Relaxed structures: I4/mmm In(110) on C2/m Nb6C5(021)

7 cells of In(110) on 2 of Nb6C5(021), with [3-3-1] along [1-12]; the film is strained by +4.1% and −4.7% in the plane and +0.7% along its normal. The learned potential PET-MAD placed the film on the substrate, for up to three pairs of terminations. DFT then relaxed up to 6 Å on each side of the interface, with the rest of the substrate held and the rest of the film rigid, and the same atoms of each slab alone.

The interface (C40In35Nb48), relaxed in r2SCAN+rVV10:
123
Lattice="-0.8968 6.997 0 -10.9558 0 0 0 0 38.4" pbc="T T F"
Nb -10.761 5.594 6.996
Nb -5.283 5.594 6.996
C -9.921 3.77 7.182
C -4.443 3.77 7.182
Nb -9.099 1.804 7.583
Nb -3.621 1.804 7.583
C -9.131 6.654 7.596
C -3.653 6.654 7.596
Nb -8.201 4.66 8.114
Nb -2.723 4.66 8.114
C -7.329 2.627 8.222
C -1.851 2.627 8.222
Nb -6.534 0.567 8.626
Nb -1.056 0.567 8.626
C -6.358 5.586 8.806
C -0.88 5.586 8.806
Nb -11.096 3.508 9.087
Nb -5.619 3.508 9.087
C -10.064 1.562 9.416
C -4.586 1.562 9.416
Nb -10.096 6.586 9.731
Nb -4.618 6.586 9.731
Nb -8.185 2.462 10.397
Nb -2.707 2.462 10.397
C -7.317 0.493 10.574
C -1.839 0.493 10.574
Nb -7.223 5.503 10.906
Nb -1.745 5.503 10.906
C -6.392 3.455 11.164
C -0.914 3.455 11.164
Nb -10.92 1.477 11.377
Nb -5.442 1.477 11.377
C -10.966 6.409 11.762
C -5.488 6.409 11.762
Nb -10.092 4.349 12.122
Nb -4.614 4.349 12.122
C -9.138 2.368 12.349
C -3.66 2.368 12.349
Nb -8.329 0.311 12.577
Nb -2.851 0.311 12.577
C -8.217 5.342 12.92
C -2.739 5.342 12.92
Nb -7.353 3.401 13.153
Nb -1.875 3.401 13.153
Nb -6.342 6.22 13.843
Nb -0.864 6.22 13.843
C -10.956 4.279 14.076
C -5.478 4.279 14.076
Nb -9.947 2.313 14.419
Nb -4.469 2.313 14.419
C -9.138 0.255 14.647
C -3.66 0.255 14.647
Nb -9.077 5.279 14.867
Nb -3.607 5.277 14.862
C -2.742 3.214 15.244
C -8.219 3.215 15.252
Nb -7.363 1.139 15.636
Nb -1.881 1.141 15.62
C -7.307 6.168 15.83
C -1.827 6.164 15.822
Nb -6.49 4.105 16.076
Nb -1.01 4.1 16.069
C -10.972 2.129 16.402
C -5.493 2.133 16.394
Nb -10.1 0.189 16.605
Nb -4.625 0.187 16.604
Nb -9.096 3.019 17.306
Nb -3.609 3.019 17.298
C -8.225 1.071 17.593
C -2.747 1.079 17.575
Nb -8.072 6.113 17.921
Nb -2.609 6.107 17.869
C -1.843 4.04 18.16
C -7.313 4.052 18.189
Nb -6.293 2.089 18.389
Nb -0.825 2.075 18.381
C -11.848 6.975 18.742
C -6.354 6.988 18.729
Nb -5.486 4.973 19.015
Nb -11.026 4.956 19.055
C -10.025 2.944 19.339
C -4.553 2.989 19.335
Nb -9.18 0.828 19.467
Nb -3.729 0.853 19.461
C -9.203 5.89 19.84
C -3.736 5.899 19.865
Nb -8.388 4.012 20.069
Nb -2.894 4.02 20.069
In -2.037 6.961 21.024
In -6.7 1.795 21.408
In -11.219 3.127 21.431
In -6.087 5.179 21.902
In -9.062 6.25 22.113
In -3.774 1.803 22.311
In -2.532 4.546 23.013
In -10.334 0.883 23.32
In -8.679 3.402 23.274
In -4.441 6.277 24.245
In -5.773 3.082 24.268
In -10.96 5.089 24.49
In -7.365 6.974 24.499
In -1.839 1.96 24.683
In -0.685 0.026 26.814
In -3.944 1.025 26.814
In -7.202 2.025 26.814
In -10.46 3.024 26.814
In -2.763 4.024 26.814
In -6.021 5.024 26.814
In -9.28 6.023 26.814
In -6.165 0.019 29.141
In -9.423 1.019 29.141
In -1.726 2.018 29.141
In -4.984 3.018 29.141
In -8.242 4.017 29.141
In -11.501 5.017 29.141
In -3.803 6.016 29.141
In -0.687 0.021 31.502
In -3.945 1.02 31.502
In -7.204 2.02 31.502
In -10.462 3.02 31.502
In -2.764 4.019 31.502
In -6.023 5.019 31.502
In -9.281 6.018 31.502

The strained slab of I4/mmm In(110) alone (In35), relaxed in r2SCAN+rVV10:
35
Lattice="-0.8968 6.997 0 -10.9558 0 0 0 0 22.4" pbc="T T F"
In -0.699 0.073 6.471
In -3.958 1.073 6.471
In -7.216 2.072 6.471
In -10.474 3.072 6.471
In -2.777 4.072 6.471
In -6.035 5.071 6.471
In -9.293 6.071 6.471
In -6.177 0.074 8.812
In -9.435 1.074 8.812
In -1.738 2.073 8.812
In -4.996 3.073 8.812
In -8.254 4.072 8.812
In -11.513 5.072 8.812
In -3.815 6.072 8.812
In -0.697 0.075 11.2
In -3.955 1.075 11.2
In -7.213 2.075 11.2
In -10.472 3.074 11.2
In -2.774 4.074 11.2
In -6.033 5.073 11.2
In -9.291 6.073 11.2
In -6.176 0.069 13.527
In -9.435 1.068 13.527
In -1.737 2.068 13.527
In -4.996 3.068 13.527
In -8.254 4.067 13.527
In -11.512 5.067 13.527
In -3.815 6.066 13.527
In -0.698 0.071 15.888
In -3.957 1.07 15.888
In -7.215 2.07 15.888
In -10.473 3.069 15.888
In -2.776 4.069 15.888
In -6.034 5.069 15.888
In -9.293 6.068 15.888

The interface (C40In35Nb48), relaxed in r2SCAN+rVV10:
123
Lattice="-0.8968 6.997 0 -10.9558 0 0 0 0 38.4" pbc="T T F"
C -7.077 4.611 6.792
C -1.599 4.611 6.792
Nb -6.302 2.847 7.115
Nb -0.824 2.847 7.115
Nb -10.917 5.625 7.725
Nb -5.439 5.625 7.725
C -10.052 3.679 7.808
C -4.574 3.679 7.808
Nb -9.142 1.721 8.349
Nb -3.664 1.721 8.349
C -9.14 6.708 8.334
C -3.663 6.708 8.334
Nb -8.21 4.697 8.524
Nb -2.732 4.697 8.524
C -7.318 2.643 8.979
C -1.84 2.643 8.979
Nb -6.511 0.549 9.365
Nb -1.033 0.549 9.365
C -6.406 5.578 9.575
C -0.928 5.578 9.575
Nb -11.077 3.539 9.918
Nb -5.599 3.539 9.918
C -10.05 1.56 10.199
C -4.572 1.56 10.199
Nb -10.093 6.593 10.485
Nb -4.615 6.593 10.485
Nb -8.17 2.45 11.118
Nb -2.692 2.45 11.118
C -7.319 0.49 11.331
C -1.841 0.49 11.331
Nb -7.213 5.52 11.669
Nb -1.735 5.52 11.669
C -6.409 3.458 11.937
C -0.931 3.458 11.937
Nb -10.918 1.473 12.145
Nb -5.44 1.473 12.145
C -10.956 6.414 12.512
C -5.478 6.414 12.512
Nb -10.092 4.349 12.88
Nb -4.614 4.349 12.88
C -9.138 2.368 13.107
C -3.66 2.368 13.107
Nb -8.329 0.311 13.335
Nb -2.851 0.311 13.335
C -8.217 5.342 13.677
C -2.739 5.342 13.677
Nb -7.353 3.401 13.91
Nb -1.875 3.401 13.91
Nb -6.342 6.22 14.6
Nb -0.864 6.22 14.6
C -10.956 4.279 14.833
C -5.478 4.279 14.833
Nb -9.939 2.319 15.175
Nb -4.458 2.317 15.19
C -9.141 0.247 15.402
C -3.662 0.254 15.412
Nb -9.08 5.272 15.634
Nb -3.604 5.276 15.634
C -8.208 3.205 15.995
C -2.735 3.21 16.012
Nb -7.365 1.138 16.376
Nb -1.892 1.147 16.395
C -7.289 6.168 16.596
C -1.819 6.172 16.595
Nb -6.456 4.087 16.788
Nb -0.987 4.093 16.794
C -10.965 2.125 17.157
C -5.492 2.112 17.173
Nb -10.084 0.192 17.388
Nb -4.594 0.178 17.409
Nb -9.092 3.067 18.051
Nb -3.603 3.077 18.097
C -8.245 1.068 18.331
C -2.756 1.077 18.376
Nb -8.064 6.057 18.591
Nb -2.567 6.077 18.612
C -7.299 4.033 18.927
C -1.817 4.054 18.946
Nb -6.391 2.038 19.097
Nb -0.89 2.06 19.118
C -6.349 6.927 19.485
C -11.832 6.969 19.497
Nb -11.04 4.877 19.746
Nb -5.604 4.845 19.821
C -10.084 2.923 20.055
C -4.62 2.921 20.055
Nb -9.249 0.971 20.221
Nb -3.808 0.998 20.251
In -8.367 4.012 21.233
In -6.638 0.023 21.613
In -3.055 5.774 21.627
In -1.677 2.556 22.009
In -4.874 3.385 22.322
In -11.07 5.856 22.476
In -8.932 1.637 23.114
In -4.103 0.645 23.32
In -6.435 5.276 24.303
In -1.235 0.149 24.426
In -10.899 3.246 24.455
In -2.898 4.017 24.626
In -6.504 2.166 24.683
In -9.319 5.971 24.821
In -6.001 0.039 26.995
In -9.259 1.038 26.995
In -1.562 2.038 26.995
In -4.82 3.037 26.995
In -8.078 4.037 26.995
In -11.337 5.037 26.995
In -3.639 6.036 26.995
In -0.524 0.032 29.322
In -3.783 1.032 29.322
In -7.041 2.031 29.322
In -10.3 3.031 29.322
In -2.602 4.03 29.322
In -5.861 5.03 29.322
In -9.119 6.029 29.322
In -6.003 0.034 31.683
In -9.261 1.034 31.683
In -1.563 2.033 31.683
In -4.822 3.033 31.683
In -8.08 4.032 31.683
In -11.338 5.032 31.683
In -3.641 6.031 31.683

The interface (C40In35Nb48), relaxed in r2SCAN+rVV10:
123
Lattice="-0.8968 6.997 0 -10.9558 0 0 0 0 38.4" pbc="T T F"
Nb -6.242 4.841 7.051
Nb -0.764 4.841 7.051
C -10.903 2.967 7.18
C -5.425 2.967 7.18
Nb -10.083 0.995 7.644
Nb -4.605 0.995 7.644
C -10.087 5.892 7.662
C -4.609 5.892 7.662
Nb -9.21 3.814 8.184
Nb -3.733 3.814 8.184
C -8.304 1.79 8.263
C -2.826 1.79 8.263
Nb -8.399 6.779 8.633
Nb -2.921 6.779 8.633
C -7.298 4.778 8.86
C -1.821 4.778 8.86
Nb -6.509 2.748 9.138
Nb -1.031 2.748 9.138
Nb -10.954 5.673 9.845
Nb -5.476 5.673 9.845
C -10.072 3.725 10.068
C -4.594 3.725 10.068
Nb -9.099 1.745 10.441
Nb -3.621 1.745 10.441
C -9.133 6.673 10.616
C -3.655 6.673 10.616
Nb -8.16 4.69 10.864
Nb -2.682 4.69 10.864
C -7.327 2.633 11.229
C -1.849 2.633 11.229
Nb -6.459 0.58 11.586
Nb -0.981 0.58 11.586
C -6.404 5.587 11.825
C -0.926 5.587 11.825
Nb -11.06 3.528 12.042
Nb -5.582 3.528 12.042
C -10.059 1.552 12.395
C -4.581 1.552 12.395
Nb -10.092 6.608 12.628
Nb -4.614 6.608 12.628
Nb -8.184 2.43 13.318
Nb -2.706 2.43 13.318
C -7.32 0.489 13.551
C -1.842 0.489 13.551
Nb -7.208 5.52 13.894
Nb -1.73 5.52 13.894
C -6.399 3.462 14.122
C -0.921 3.462 14.122
Nb -10.923 1.481 14.349
Nb -5.445 1.481 14.349
C -10.956 6.414 14.716
C -5.478 6.414 14.716
Nb -10.089 4.344 15.094
Nb -4.612 4.343 15.1
C -9.135 2.374 15.291
C -3.66 2.371 15.298
Nb -8.332 0.312 15.549
Nb -2.855 0.315 15.554
C -8.217 5.333 15.877
C -2.742 5.333 15.878
Nb -7.358 3.386 16.124
Nb -1.884 3.384 16.123
Nb -6.337 6.223 16.778
Nb -0.864 6.223 16.765
C -10.955 4.285 17.04
C -5.479 4.284 17.054
Nb -9.929 2.324 17.338
Nb -4.45 2.324 17.35
C -9.134 0.268 17.624
C -3.655 0.27 17.644
Nb -9.027 5.29 17.854
Nb -3.553 5.295 17.857
C -8.22 3.219 18.253
C -2.745 3.226 18.262
Nb -7.324 1.19 18.567
Nb -1.855 1.199 18.61
C -7.277 6.183 18.788
C -1.798 6.181 18.774
Nb -0.92 4.112 18.936
Nb -6.413 4.114 18.959
C -10.945 2.151 19.352
C -5.463 2.151 19.358
Nb -10.111 0.209 19.513
Nb -4.629 0.21 19.542
Nb -9.199 2.985 20.211
Nb -3.731 3.022 20.211
C -8.325 1.106 20.442
C -2.824 1.207 20.502
In -2.849 5.851 20.941
In -8.413 5.936 20.951
In -6.593 2.112 21.629
In -0.823 1.807 21.766
In -11.089 4.912 21.827
In -5.661 5.027 21.907
In -3.986 0.845 22.732
In -9.136 3.038 23.408
In -9.447 0.016 23.892
In -4.02 3.685 23.893
In -2.441 6.817 24.111
In -7.581 5.53 24.189
In -1.146 3.617 24.33
In -6.515 1.65 24.6
In -8.667 0.559 26.758
In -0.97 1.559 26.758
In -4.228 2.558 26.758
In -7.486 3.558 26.758
In -10.745 4.557 26.758
In -3.047 5.557 26.758
In -6.306 6.556 26.758
In -3.191 0.552 29.084
In -6.449 1.552 29.084
In -9.708 2.552 29.084
In -2.01 3.551 29.084
In -5.268 4.551 29.084
In -8.527 5.55 29.084
In -11.785 6.55 29.084
In -8.669 0.554 31.445
In -0.971 1.554 31.445
In -4.23 2.553 31.445
In -7.488 3.553 31.445
In -10.746 4.553 31.445
In -3.049 5.552 31.445
In -6.307 6.552 31.445
